Relaxed structures from a DFT study of these cases:
- an O vacancy near the interface of amorphous Al2O3 on amorphous InGaZn4O7
- an O vacancy with added 2 F near the interface of amorphous Al2O3 on amorphous InGaZn4O7

They can include metastable forms and reference structures, such as a clean host or a free molecule. Learned potentials proposed many of the starting structures, and made any amorphous part.

A periodic cell (Al52F2Ga11In11O154Zn44, charge +2), relaxed in r2SCAN:
274
Lattice="11 0 0 0 11 0 0 0 25.5228" pbc="T T T"
O 2.207 0.307 0.072
Al 3.643 1.344 0.075
Zn 3.606 4.367 0.068
Zn 0.576 1.324 0.189
O 5.546 3.886 0.179
Zn 2.384 6.883 0.238
O 8.588 7.764 0.206
Al 10.719 4.59 0.366
Zn 10.564 7.912 0.435
Zn 5.112 8.661 0.38
Ga 6.673 0.515 0.504
O 7.014 9.739 0.602
In 7.572 5.834 0.662
O 3.225 8.806 0.779
Zn 8.639 2.332 1.42
O 3.015 5.599 1.456
O 6.03 7.217 1.46
O 3.975 1.875 1.736
O 10.442 1.568 1.839
O 6.895 1.369 2.126
O 7.769 4.005 2.075
O 0.839 7.63 2.122
In 7.757 8.473 2.135
O 10.864 4.491 2.164
In 5.726 3.197 2.27
Zn 4.479 6.521 2.388
Zn 1.359 5.754 2.553
O 8.705 6.637 2.634
Zn 2.358 8.871 2.58
Zn 10.705 10.904 2.772
O 9.537 9.381 3.002
Ga 3.049 0.95 3.052
O 1.675 10.663 3.062
Zn 0.329 2.792 3.167
O 4.871 4.866 3.34
Zn 10.457 7.662 3.525
In 8.937 4.826 3.649
O 3.797 7.91 3.632
O 6.959 9.619 3.69
Zn 6.321 0.619 3.841
O 2.15 2.413 3.831
O 4.397 10.985 3.859
O 5.531 2.478 4.38
Zn 5.263 8.953 4.423
O 1.937 5.49 4.45
In 3.392 3.869 4.637
Ga 8.672 10.014 4.636
O 10.179 3.365 4.725
O 10.296 0.178 4.807
Zn 5.722 5.762 4.843
O 0.928 8.387 4.874
O 9.932 6.327 5.09
Zn 2.609 7.323 5.083
Zn 1.081 10.341 5.091
O 7.544 5.022 5.285
O 7.699 0.454 5.394
O 6.328 7.39 5.602
Zn 4.288 0.525 5.722
In 0.365 4.838 5.745
Zn 9.421 1.577 5.91
Ga 8.112 6.859 5.933
O 8.888 8.662 5.879
In 6.441 3.244 6.145
O 4.631 4.63 6.087
O 2.43 0.215 6.201
O 5.093 9.766 6.195
O 1.803 3.575 6.648
In 10.751 7.967 6.593
O 3.293 7.756 6.859
Zn 6.656 10.787 6.92
Zn 1.49 1.648 6.979
O 5.401 1.445 7.07
O 8.171 2.465 7.142
Zn 5.339 8.179 7.262
O 0.57 6.175 7.435
Zn 2.746 9.602 7.454
O 10.67 1.486 7.563
O 0.767 9.435 7.579
O 8.668 6.838 7.766
Zn 4.642 5.082 7.962
O 6.236 4.029 8.195
Zn 2.33 6.793 8.216
O 6.673 9.531 8.419
Zn 9.684 2.866 8.546
Ga 1.938 3.823 8.506
O 5.563 6.729 8.511
Zn 4.19 1.188 8.578
Zn 10.99 10.845 8.607
Zn 6.929 2.313 8.764
O 2.51 2.097 8.866
Zn 7.263 5.601 8.856
Zn 10.2 5.713 8.895
O 3.832 10.292 8.94
O 3.086 5.109 9.106
In 8.316 8.458 9.169
O 8.753 4.456 9.341
O 0.348 3.997 9.39
O 9.444 10.134 9.647
O 5.634 1.392 9.949
O 2.365 7.702 9.864
O 8.499 2.014 10.027
Zn 5.638 10.225 10.066
O 10.361 7.133 10.218
O 1.111 10.966 10.222
O 7.451 7.034 10.445
Zn 5.426 7.278 10.356
In 2.787 9.605 10.698
Ga 8.5 0.356 10.799
In 2.072 1.694 10.959
Ga 1.014 7.259 10.996
Ga 8.341 3.623 11.09
Zn 3.393 5.097 11.201
O 4.728 8.843 11.241
O 6.523 3.909 11.281
Zn 0.307 4.386 11.348
Zn 10.731 9.981 11.349
O 7.122 10.323 11.315
Ga 5.319 2.489 11.395
O 3.613 3.179 11.472
Zn 8.95 6.925 11.729
O 3.378 0.3 11.848
O 9.496 4.904 11.831
O 4.862 6.149 11.905
O 1.613 5.757 11.991
O 1.125 8.804 11.99
O 9.728 0.402 12.146
O 0.645 2.657 12.139
Zn 6.486 5.402 12.588
O 9.333 8.649 12.591
O 8.345 2.546 12.827
Zn 4.69 7.845 12.976
Zn 7.665 9.526 12.998
O 5.504 1.635 13.138
Ga 10.104 1.961 13.115
Al 4.011 0.51 13.451
O 7.894 6.21 13.646
Zn 10.956 8.621 13.633
Zn 9.531 5.217 13.784
O 2.948 7.501 13.82
Al 1.846 6.092 13.898
Ga 7.058 2.166 14.096
Zn 1.494 2.666 14.095
F 6.297 4 14.09
O 0.032 6.679 14.067
O 6.304 8.31 14.118
Zn 4.195 3.235 14.233
O 2.638 4.452 14.197
O 4.191 9.95 14.347
O 0.143 1.198 14.375
O 3.092 1.628 14.362
O 10.411 3.664 14.351
O 7.161 10.695 14.535
O 1.221 9.584 14.803
Al 2.827 8.854 14.934
Al 7.454 7.239 15.058
Al 5.781 9.744 15.259
Al 0.347 10.955 15.52
O 7.888 1.862 15.716
O 1.581 6.092 15.794
Al 8.15 0.144 15.927
Al 10.921 6.775 15.921
O 9.042 7.687 15.868
O 9.697 10.317 15.88
O 5.066 3.043 15.964
Al 10.66 3.715 16.071
Al 2.584 4.665 16.093
O 4.208 5.537 16.124
O 1.412 3.266 16.205
O 6.59 6.319 16.28
O 5.361 0.057 16.547
Al 5.799 4.664 16.543
O 10.072 5.354 16.559
O 3.164 8.331 16.582
O 6.533 8.874 16.666
O 0.888 0.551 17.006
O 7.497 4.096 17.038
O 0.274 8.186 17.028
Al 9.667 8.93 16.993
Al 4.949 1.699 17.085
O 9.865 2.815 17.281
Al 1.636 2.004 17.48
Al 3.537 6.561 17.501
Al 8.005 2.421 17.55
O 7.819 0.031 17.684
Al 8.658 5.248 17.659
O 3.33 1.546 17.845
Al 6.471 7.466 17.846
Al 1.853 8.637 17.805
O 2.78 4.841 17.882
Al 6.176 10.239 17.983
O 6.278 2.129 18.23
F 5.181 4.291 18.208
O 7.817 6.531 18.538
O 4.995 6.718 18.527
O 2.376 7.225 18.647
O 9.471 9.417 18.684
O 2.175 10.055 18.773
O 1.129 2.902 18.911
O 8.834 1.884 19.148
O 6.134 8.841 19.092
Al 3.321 0.348 19.196
Al 10.247 3.026 19.153
O 9.264 4.558 19.202
O 5.067 0.064 19.282
Al 8.992 0.136 19.282
Al 2.49 4.168 19.505
Al 5.728 3.179 19.585
O 3.903 3.088 20.088
O 1.136 5.285 20.102
Al 5.234 5.936 20.125
Al 9.996 8.506 20.092
O 6.529 4.717 20.2
Al 8.201 5.585 20.233
O 0.724 8.407 20.163
O 10.695 0.239 20.265
Al 2.023 6.963 20.355
Al 1.195 10.137 20.417
O 9.288 7.015 20.485
O 3.589 5.576 20.628
Al 5.086 8.668 20.55
O 7.763 10.814 20.558
O 2.471 0.403 20.759
Al 6.106 0.378 20.794
O 5.916 2.102 21.043
O 10.6 2.993 20.978
O 3.336 8.356 20.965
O 5.876 7.191 21.213
Al 0.58 4.359 21.466
O 5.336 10.015 21.646
Al 10.786 1.394 21.706
O 9.526 9.203 21.669
Al 4.328 2.634 21.805
O 2.193 3.79 22.085
O 8.424 5.559 22.091
O 1.854 6.645 22.152
Al 9.037 7.306 22.224
Al 8.393 10.495 22.242
O 0.964 10.09 22.354
O 9.263 1.121 22.541
Al 3.307 5.335 22.519
Al 2.397 0.325 22.558
O 4.005 1.161 22.744
Al 3.001 8.093 22.74
O 4.738 4.083 22.811
O 6.856 0.352 23.023
O 1.115 1.604 22.969
O 10.814 4.819 23.008
O 7.648 7.941 23.044
Al 5.985 7.24 23.1
O 4.223 6.843 23.17
O 10.454 7.512 23.296
O 7.583 3.386 23.425
Al 8.99 4.577 23.39
Al 10.626 9.335 23.378
Al 5.103 10.602 23.373
O 3.276 9.873 23.493
Al 7.936 1.669 23.568
Al 0.826 6.371 23.663
Al 1.681 3.259 23.795
O 8.973 9.96 23.917
Al 6.06 4.221 23.999
O 2.329 5.115 24.131
O 5.77 8.891 24.101
O 6.533 5.891 24.235
O 1.949 7.893 24.213
Al 7.721 8.898 24.578
O 3.05 2.724 24.78
Al 2.142 9.578 25.021
O 5.069 0.425 25.098
O 0.428 3.165 25.131
O 0.317 9.566 25.094
O 9.1 4.74 25.17
O 8.06 1.482 25.296
O 0.387 6.156 25.448

A periodic cell (Al52F2Ga11In11O154Zn44, charge +2), relaxed in r2SCAN:
274
Lattice="11 0 0 0 11 0 0 0 25.5228" pbc="T T T"
Zn 3.571 4.388 0.044
O 2.191 0.314 0.057
Al 3.629 1.348 0.068
Zn 0.561 1.321 0.2
O 5.526 3.904 0.175
O 8.567 7.755 0.187
Al 10.699 4.574 0.355
Zn 2.279 6.959 0.364
Zn 10.532 7.907 0.4
Zn 5.103 8.65 0.395
Ga 6.657 0.512 0.508
O 7.01 9.739 0.599
In 7.565 5.826 0.657
O 3.22 8.835 0.797
Zn 8.626 2.332 1.411
O 3.003 5.596 1.45
O 6.033 7.21 1.46
O 3.963 1.886 1.725
O 10.428 1.572 1.841
O 6.881 1.387 2.118
O 7.762 4.012 2.071
O 0.88 7.616 2.088
In 7.764 8.472 2.132
O 10.856 4.482 2.155
In 5.707 3.209 2.265
Zn 4.471 6.519 2.377
Zn 1.358 5.718 2.574
O 8.734 6.642 2.61
Zn 2.364 8.9 2.614
Zn 10.721 10.914 2.791
O 9.551 9.385 2.99
Ga 3.051 0.965 3.056
O 1.679 10.683 3.074
Zn 0.332 2.788 3.172
O 4.877 4.878 3.338
Zn 10.482 7.674 3.497
In 8.95 4.835 3.638
O 3.812 7.917 3.624
O 6.973 9.628 3.675
Zn 6.336 0.632 3.834
O 2.158 2.435 3.828
O 4.412 10.993 3.836
O 5.495 2.491 4.398
Zn 5.262 8.992 4.401
O 1.951 5.495 4.456
Ga 8.68 10.031 4.626
O 10.194 3.382 4.725
In 3.414 3.874 4.652
O 10.305 0.191 4.808
Zn 5.733 5.792 4.83
O 0.945 8.394 4.839
O 9.95 6.34 5.074
Zn 2.624 7.331 5.077
Zn 1.076 10.353 5.157
O 7.556 5.043 5.269
O 7.707 0.478 5.37
O 6.355 7.42 5.576
Zn 4.329 0.595 5.693
In 0.376 4.853 5.752
Zn 9.438 1.605 5.903
Ga 8.134 6.877 5.919
O 8.906 8.682 5.87
In 6.459 3.279 6.146
O 4.654 4.667 6.088
O 2.476 0.279 6.182
O 5.102 9.812 6.176
In 10.772 7.98 6.571
O 1.831 3.609 6.657
O 3.315 7.791 6.84
Zn 6.672 10.835 6.905
Zn 1.516 1.684 6.977
O 5.428 1.49 7.077
O 8.19 2.502 7.13
Zn 5.37 8.22 7.218
O 0.593 6.205 7.434
Zn 2.804 9.652 7.422
O 0.796 9.522 7.455
O 10.699 1.529 7.561
O 8.715 6.863 7.747
Zn 4.673 5.127 7.96
O 6.263 4.075 8.209
Zn 2.36 6.826 8.2
O 6.696 9.587 8.404
Zn 9.703 2.908 8.536
Ga 1.958 3.861 8.516
O 5.616 6.78 8.457
Zn 4.211 1.237 8.578
Zn 0.037 10.875 8.587
Zn 6.954 2.349 8.758
O 2.538 2.144 8.896
Zn 7.3 5.638 8.865
Zn 10.232 5.741 8.921
O 3.865 10.339 8.923
O 3.115 5.147 9.097
In 8.343 8.503 9.113
O 0.376 4.036 9.408
O 8.775 4.488 9.358
O 9.495 10.148 9.611
O 2.383 7.761 9.831
O 5.653 1.445 9.956
O 8.53 2.042 9.999
Zn 5.689 10.302 10.06
O 1.163 10.973 10.2
O 10.416 7.14 10.259
Zn 5.474 7.391 10.271
O 7.503 7.096 10.401
In 2.836 9.645 10.687
Ga 8.577 0.392 10.781
In 2.097 1.72 10.975
Ga 1.084 7.271 11.007
Ga 8.373 3.612 11.116
Zn 3.452 5.134 11.179
O 4.782 8.923 11.222
Zn 10.779 9.931 11.312
O 7.177 10.395 11.306
Ga 5.365 2.512 11.428
O 6.57 3.928 11.37
Zn 0.346 4.411 11.381
O 3.659 3.222 11.548
O 4.907 6.258 11.735
Zn 8.974 6.964 11.728
O 3.425 0.345 11.849
O 9.526 4.876 11.854
O 1.674 5.776 11.994
O 1.2 8.815 12.008
O 9.86 0.407 12.064
O 0.68 2.673 12.159
Zn 6.484 5.468 12.582
O 9.398 8.711 12.585
O 8.357 2.383 12.776
Zn 4.723 7.858 12.934
Zn 7.722 9.604 12.98
Ga 10.135 1.934 13.101
O 5.533 1.706 13.184
Al 4.03 0.548 13.466
O 7.965 6.343 13.528
Zn 0.008 8.622 13.644
Zn 9.483 5.189 13.803
O 3.01 7.499 13.845
Al 1.881 6.104 13.922
F 5.214 4.998 14.029
Zn 1.468 2.656 14.132
Zn 4.139 3.278 14.061
O 0.099 6.675 14.102
O 6.362 8.415 14.05
Ga 7.145 2.087 14.169
O 2.521 4.439 14.236
O 4.209 9.98 14.346
O 0.142 1.175 14.39
O 3.087 1.646 14.371
O 10.366 3.636 14.366
F 7.213 3.977 14.531
O 7.199 10.786 14.556
O 1.248 9.58 14.848
Al 7.538 7.349 14.961
Al 2.867 8.862 14.952
Al 5.803 9.795 15.236
Al 0.356 10.955 15.559
O 7.919 1.834 15.849
O 5.152 3.019 15.793
O 9.099 7.731 15.834
Al 5.986 4.688 15.901
O 1.661 6.119 15.891
Al 10.984 6.78 15.941
Al 8.143 0.128 16.04
O 9.702 10.337 15.956
Al 10.635 3.723 16.079
Al 2.588 4.617 16.106
O 6.637 6.388 16.106
O 1.374 3.267 16.245
O 4.245 5.43 16.178
O 10.07 5.38 16.54
O 5.356 0.093 16.551
O 3.225 8.325 16.592
O 6.529 8.895 16.634
O 0.883 0.565 17.043
Al 4.935 1.767 17.008
Al 9.707 8.92 17.018
O 7.411 4.193 17.068
O 0.312 8.178 17.069
O 9.835 2.885 17.324
Al 1.629 2.013 17.512
Al 3.554 6.477 17.497
Al 7.961 2.536 17.558
Al 8.642 5.293 17.632
Al 6.432 7.408 17.744
O 3.341 1.572 17.829
Al 1.916 8.611 17.817
O 7.745 10.984 17.776
O 2.896 4.718 17.904
Al 6.106 10.214 17.985
O 6.171 2.318 18.199
O 5.062 6.48 18.446
O 7.827 6.598 18.498
O 2.439 7.188 18.654
O 9.476 9.423 18.696
O 2.231 10.04 18.774
O 1.126 2.9 18.954
O 5.923 8.765 19.01
O 8.763 1.901 19.147
Al 3.348 0.362 19.181
Al 10.208 3.044 19.158
O 9.232 4.586 19.188
O 5.101 0.111 19.311
Al 8.941 0.137 19.276
Al 2.5 4.156 19.541
Al 5.774 3.089 19.712
O 3.967 3.103 20.081
O 6.489 4.685 20.078
O 1.131 5.288 20.09
Al 5.215 5.912 20.115
O 0.739 8.41 20.131
Al 10.01 8.514 20.092
Al 8.186 5.628 20.192
O 10.685 0.251 20.254
Al 2.016 6.96 20.355
Al 1.204 10.149 20.386
O 9.291 7.027 20.482
O 3.577 5.563 20.633
Al 5.034 8.639 20.556
O 7.751 10.768 20.577
O 2.475 0.422 20.742
Al 6.104 0.333 20.858
O 10.554 3.005 20.977
O 3.308 8.334 20.981
O 5.927 2.06 21.139
O 5.87 7.164 21.187
Al 0.564 4.359 21.448
Al 10.761 1.399 21.692
O 9.552 9.199 21.678
O 5.309 9.969 21.662
Al 4.287 2.625 21.837
O 2.196 3.758 22.039
O 8.386 5.554 22.057
O 1.839 6.637 22.154
Al 9.033 7.3 22.22
O 0.974 10.072 22.334
Al 8.398 10.469 22.254
Al 2.378 0.311 22.546
O 9.241 1.112 22.532
Al 3.294 5.331 22.517
O 3.984 1.139 22.75
O 4.729 4.082 22.807
Al 2.981 8.075 22.758
O 1.096 1.598 22.946
O 6.841 0.318 23.019
O 10.795 4.811 22.988
O 7.635 7.958 23.014
Al 5.98 7.231 23.092
O 4.22 6.829 23.157
O 10.447 7.495 23.299
O 7.561 3.378 23.407
Al 8.967 4.573 23.363
Al 10.631 9.323 23.365
Al 5.08 10.568 23.393
O 3.264 9.855 23.499
Al 7.91 1.658 23.556
Al 0.83 6.353 23.673
Al 1.665 3.246 23.778
O 8.975 9.948 23.922
Al 6.048 4.221 24.001
O 2.294 5.081 24.096
O 5.759 8.87 24.113
O 6.541 5.887 24.216
O 1.952 7.867 24.239
Al 7.706 8.897 24.571
O 3.047 2.725 24.758
Al 2.137 9.578 25.024
O 5.054 0.416 25.099
O 0.415 3.153 25.118
O 9.084 4.728 25.148
O 0.314 9.556 25.081
O 8.035 1.483 25.285
O 0.362 6.142 25.445

A periodic cell (Al52F2Ga11In11O154Zn44, charge +1, net moment 1 μB), relaxed in r2SCAN:
274
Lattice="11 0 0 0 11 0 0 0 25.5228" pbc="T T T"
O 2.186 0.315 0.038
Al 3.626 1.346 0.072
Zn 3.568 4.386 0.054
Zn 0.556 1.316 0.207
O 5.526 3.897 0.181
O 8.562 7.738 0.185
Al 10.697 4.565 0.359
Zn 2.256 6.97 0.397
Zn 10.522 7.9 0.422
Zn 5.098 8.642 0.399
Ga 6.654 0.504 0.523
O 7.011 9.733 0.592
In 7.562 5.808 0.663
O 3.22 8.841 0.806
Zn 8.62 2.331 1.425
O 6.024 7.19 1.445
O 2.996 5.591 1.454
O 3.951 1.89 1.726
O 10.423 1.575 1.836
O 6.87 1.388 2.128
O 7.756 4.007 2.084
O 0.884 7.606 2.083
In 7.75 8.45 2.126
O 10.855 4.474 2.154
In 5.694 3.206 2.278
Zn 4.461 6.524 2.383
Zn 1.353 5.704 2.587
O 8.739 6.63 2.608
Zn 2.358 8.906 2.631
Zn 10.718 10.904 2.771
O 9.539 9.382 2.937
Ga 3.045 0.965 3.067
O 1.67 10.689 3.055
Zn 0.338 2.782 3.171
O 4.875 4.884 3.335
Zn 10.472 7.685 3.496
O 3.797 7.914 3.624
O 6.945 9.6 3.64
In 8.954 4.832 3.651
Zn 6.307 0.626 3.839
O 2.157 2.44 3.834
O 4.402 10.991 3.828
O 5.446 2.512 4.418
Zn 5.244 8.999 4.421
O 1.952 5.472 4.458
Ga 8.647 10.041 4.575
O 10.204 3.382 4.717
In 3.436 3.86 4.67
O 10.277 0.188 4.766
Zn 5.728 5.791 4.827
O 0.923 8.39 4.818
O 9.963 6.319 5.079
Zn 2.597 7.314 5.065
Zn 1.028 10.348 5.173
O 7.658 0.45 5.344
O 7.558 5.056 5.277
O 6.343 7.422 5.554
Zn 4.32 0.584 5.702
Zn 9.429 1.616 5.841
In 0.385 4.843 5.765
O 8.91 8.671 5.776
Ga 8.121 6.905 5.893
O 4.652 4.693 6.109
O 2.457 0.282 6.155
In 6.45 3.291 6.162
O 5.053 9.799 6.203
In 10.745 7.963 6.56
O 1.841 3.616 6.686
O 3.256 7.759 6.825
Zn 6.652 10.8 6.89
Zn 1.541 1.691 6.98
O 5.428 1.486 7.101
O 8.196 2.496 7.076
Zn 5.31 8.162 7.192
O 0.601 6.209 7.449
O 0.758 9.531 7.398
Zn 2.783 9.63 7.368
O 10.723 1.527 7.527
O 8.735 6.964 7.727
Zn 4.693 5.108 8.004
O 6.265 4.038 8.238
Zn 2.382 6.812 8.228
Zn 9.699 2.906 8.419
Ga 1.966 3.862 8.548
O 5.627 6.788 8.491
O 6.687 9.68 8.463
Zn 10.967 10.867 8.526
Zn 4.213 1.2 8.587
Zn 6.923 2.25 8.685
Zn 7.319 5.693 8.725
O 2.572 2.16 8.931
Zn 10.311 5.794 8.946
O 3.716 10.356 8.914
O 3.131 5.137 9.139
In 8.283 8.562 9.133
O 8.829 4.559 9.17
O 0.392 4.031 9.447
O 9.532 10.118 9.621
O 8.535 2.07 9.925
O 2.454 7.731 9.869
O 5.662 1.373 9.979
O 1.256 10.969 10.065
Zn 5.824 10.337 10.159
Zn 5.553 7.37 10.319
O 7.582 7.103 10.45
O 10.507 7.053 10.41
In 2.921 9.605 10.73
Ga 8.403 3.736 10.801
Ga 8.709 0.564 10.981
In 2.131 1.728 10.992
Ga 1.196 7.237 11.084
Zn 3.517 5.089 11.216
Zn 10.71 9.743 11.203
O 4.882 8.947 11.253
Ga 5.446 2.459 11.445
O 6.675 3.848 11.389
Zn 0.38 4.445 11.409
O 7.364 10.424 11.356
O 10.456 0.618 11.601
O 3.764 3.189 11.596
O 4.965 6.222 11.794
Zn 9.046 6.989 11.815
O 3.382 0.32 11.901
O 9.515 4.71 11.859
O 1.764 5.741 12.038
O 1.248 8.854 11.977
O 0.883 2.779 12.246
Zn 6.547 5.413 12.558
O 9.474 8.811 12.608
O 8.524 1.723 12.711
Ga 10.345 1.909 13.043
Zn 4.767 7.832 12.962
Zn 7.717 9.542 13.003
O 5.594 1.608 13.182
Al 4.064 0.517 13.488
O 8.021 6.32 13.529
Zn 0.11 8.659 13.647
Zn 9.206 4.846 13.808
O 3.045 7.502 13.847
Al 1.928 6.087 13.961
Ga 7.284 1.783 14.093
Zn 4.252 3.261 14.091
F 7.502 3.657 14.104
O 0.179 6.742 14.056
O 6.417 8.393 14.079
Zn 1.606 2.629 14.196
F 5.516 4.913 14.172
O 0.298 1.068 14.301
O 2.653 4.434 14.251
O 10.382 3.516 14.359
O 4.255 9.946 14.355
O 3.212 1.622 14.462
O 7.237 10.748 14.601
O 1.307 9.572 14.897
Al 7.595 7.319 14.97
Al 2.91 8.84 14.982
Al 5.816 9.782 15.274
Al 0.404 10.947 15.577
O 9.13 7.758 15.826
O 7.905 1.781 15.88
O 5.049 3.145 15.927
O 1.629 6.049 15.871
Al 10.984 6.776 15.873
Al 5.852 4.812 16.034
O 9.742 10.346 15.989
Al 8.166 0.091 16.116
Al 10.686 3.742 16.061
Al 2.693 4.632 16.127
O 4.231 5.63 16.122
O 1.424 3.276 16.233
O 6.716 6.42 16.165
O 10.036 5.383 16.461
O 5.375 0.119 16.563
O 3.25 8.347 16.626
O 6.505 8.908 16.677
Al 4.938 1.792 17.034
O 7.404 4.196 16.967
Al 9.761 8.91 17.03
O 0.89 0.595 17.051
O 0.342 8.14 17.068
O 9.851 2.913 17.291
Al 1.655 2.03 17.512
Al 7.975 2.562 17.529
Al 8.618 5.307 17.576
Al 3.595 6.448 17.556
Al 6.456 7.427 17.781
Al 1.935 8.595 17.823
O 7.748 10.925 17.827
O 3.35 1.563 17.86
O 2.959 4.701 17.926
Al 6.091 10.216 18.01
O 6.202 2.324 18.218
O 5.112 6.457 18.481
O 7.848 6.596 18.521
O 2.47 7.186 18.681
O 9.516 9.407 18.708
O 2.22 10.03 18.79
O 1.124 2.9 18.95
O 5.925 8.765 19.045
O 8.798 1.882 19.103
Al 10.222 3.042 19.128
O 9.217 4.57 19.135
Al 3.34 0.35 19.194
O 5.097 0.11 19.329
Al 8.955 0.123 19.286
Al 2.498 4.153 19.518
Al 5.776 3.079 19.729
O 3.97 3.102 20.098
O 6.506 4.669 20.093
O 1.14 5.282 20.101
Al 10.029 8.493 20.105
Al 8.211 5.614 20.175
Al 5.232 5.894 20.151
O 0.754 8.394 20.159
O 10.688 0.239 20.276
Al 2.03 6.949 20.374
Al 1.208 10.136 20.402
O 9.329 6.997 20.494
Al 5.036 8.628 20.585
O 7.76 10.775 20.592
O 3.589 5.566 20.659
O 2.476 0.41 20.759
Al 6.108 0.327 20.869
O 10.546 3.008 20.965
O 3.315 8.329 21.007
O 5.925 2.051 21.157
O 5.877 7.155 21.214
Al 0.572 4.347 21.451
Al 10.757 1.406 21.691
O 9.549 9.184 21.68
O 5.315 9.966 21.676
Al 4.276 2.62 21.848
O 2.2 3.746 22.052
O 8.389 5.538 22.053
O 1.844 6.629 22.171
Al 9.037 7.284 22.225
Al 8.408 10.465 22.262
O 0.979 10.057 22.354
O 9.244 1.112 22.543
Al 3.296 5.323 22.53
Al 2.374 0.302 22.562
O 3.98 1.132 22.764
O 4.73 4.074 22.817
Al 2.985 8.064 22.779
O 1.09 1.594 22.946
O 6.846 0.307 23.034
O 10.796 4.797 22.991
O 7.641 7.944 23.023
Al 5.984 7.22 23.108
O 4.223 6.818 23.181
O 10.45 7.484 23.304
O 7.56 3.367 23.412
Al 8.966 4.562 23.364
Al 10.635 9.308 23.378
Al 5.082 10.561 23.405
O 3.269 9.845 23.512
Al 7.911 1.649 23.57
Al 0.832 6.343 23.685
Al 1.664 3.242 23.785
O 8.981 9.939 23.926
Al 6.048 4.208 24.008
O 2.289 5.073 24.106
O 5.761 8.859 24.117
O 6.55 5.872 24.217
O 1.952 7.859 24.256
Al 7.709 8.889 24.575
O 3.049 2.724 24.76
Al 2.135 9.573 25.033
O 5.053 0.412 25.109
O 0.415 3.147 25.121
O 0.312 9.545 25.094
O 9.081 4.711 25.15
O 8.032 1.476 25.298
O 0.352 6.134 25.448
